Relaxed surfaces of Ge2TlTe3 (Imm2)

Miller indices refer to the conventional cell with roughly a = 4.2 Å, b = 19.0 Å, c = 4.3 Å. A slab's termination, or an adsorbate's site, needn't be the most stable one. Unless it was free, the lattice is the bulk crystal's, which may come from another functional.

A (010) slab (4 Ge, 6 Te and 2 Tl atoms), relaxed in r2SCAN with the first 4 atoms held:
12
Lattice="4.2483 0 0 0 4.4591 0 0 0 30.0337" pbc="T T F"
Te 0 0.395 13.336
Ge 2.124 2.24 13.378
Te 2.124 2.251 16.655
Tl 0 4.45 16.655
Te 0 0.059 7.16
Tl 2.124 2.271 7.333
Ge 0 0.038 10.437
Te 2.124 2.639 10.512
Te 0 0.417 20.04
Ge 2.124 2.289 20.144
Ge 0 0.02 22.751
Te 2.124 2.648 22.903

A (101) slab (10 Ge, 15 Te and 5 Tl atoms), relaxed in r2SCAN with the first 6 atoms held:
30
Lattice="6.1589 0 0 -3.0794 9.4553 0 0 0 26.982" pbc="T T F"
Tl 0.292 0 13.352
Te 3.393 0 13.373
Ge 3.385 3.277 13.365
Ge 0.306 6.178 13.365
Te 0.584 3.319 13.63
Te 3.664 6.136 13.63
Te 0.121 9.084 6.828
Tl 0.124 0.142 7.026
Te 0.586 3.296 7.394
Te 3.557 6.128 7.487
Ge 3.328 3.38 7.641
Ge 0.132 6.446 7.575
Tl 3.256 0.111 10.101
Ge 0.315 3.322 10.112
Te -2.89 9.268 10.165
Ge 3.323 6.443 10.281
Te 3.66 3.259 10.383
Te 0.499 6.156 10.42
Ge 0.457 3.279 16.429
Te 3.807 3.241 16.484
Te 0.722 6.119 16.488
Tl 3.496 0.06 16.57
Ge 3.551 6.392 16.559
Te -2.644 9.248 16.796
Ge 0.248 6.111 19.141
Ge 3.618 3.308 19.277
Te 3.851 5.957 19.524
Te 0.967 3.679 19.836
Tl 0.673 0.244 19.992
Te 0.746 8.354 20.21

A (121) slab (10 Ge, 15 Te and 5 Tl atoms), relaxed in r2SCAN with the first 10 atoms held:
30
Lattice="6.1589 0 0 -0.149 9.943 0 0 0 28.0182" pbc="T T F"
Te 0.016 8.987 12.043
Tl 3.073 8.993 12.023
Ge 0.157 2.162 13.05
Te 3.515 2.12 13.315
Ge 3.236 4.922 13.948
Te 0.435 4.799 14.187
Tl 0.143 8.042 14.948
Te 3.244 8.035 14.968
Ge 3.385 1.211 15.975
Te 0.584 1.169 16.24
Te 3.461 3.976 7.554
Ge 0.042 4.062 7.78
Te 0.402 6.65 8.459
Ge 3.144 6.494 8.57
Te 3.165 0.154 8.826
Tl 0.08 0.09 9.053
Ge 3.197 2.673 9.986
Te 0.408 3.086 10.35
Te 3.48 5.846 11.249
Ge 0.089 6.117 11.294
Te 3.651 3.954 16.991
Ge 0.299 4.195 17.195
Tl 3.289 7.153 18.045
Te 0.232 6.893 18.231
Ge 0.392 0.403 18.851
Te 3.84 0.431 19.284
Ge 3.158 2.982 19.446
Te 0.591 2.967 19.823
Te 3.784 4.626 21.268
Tl 0.644 6.04 21.356
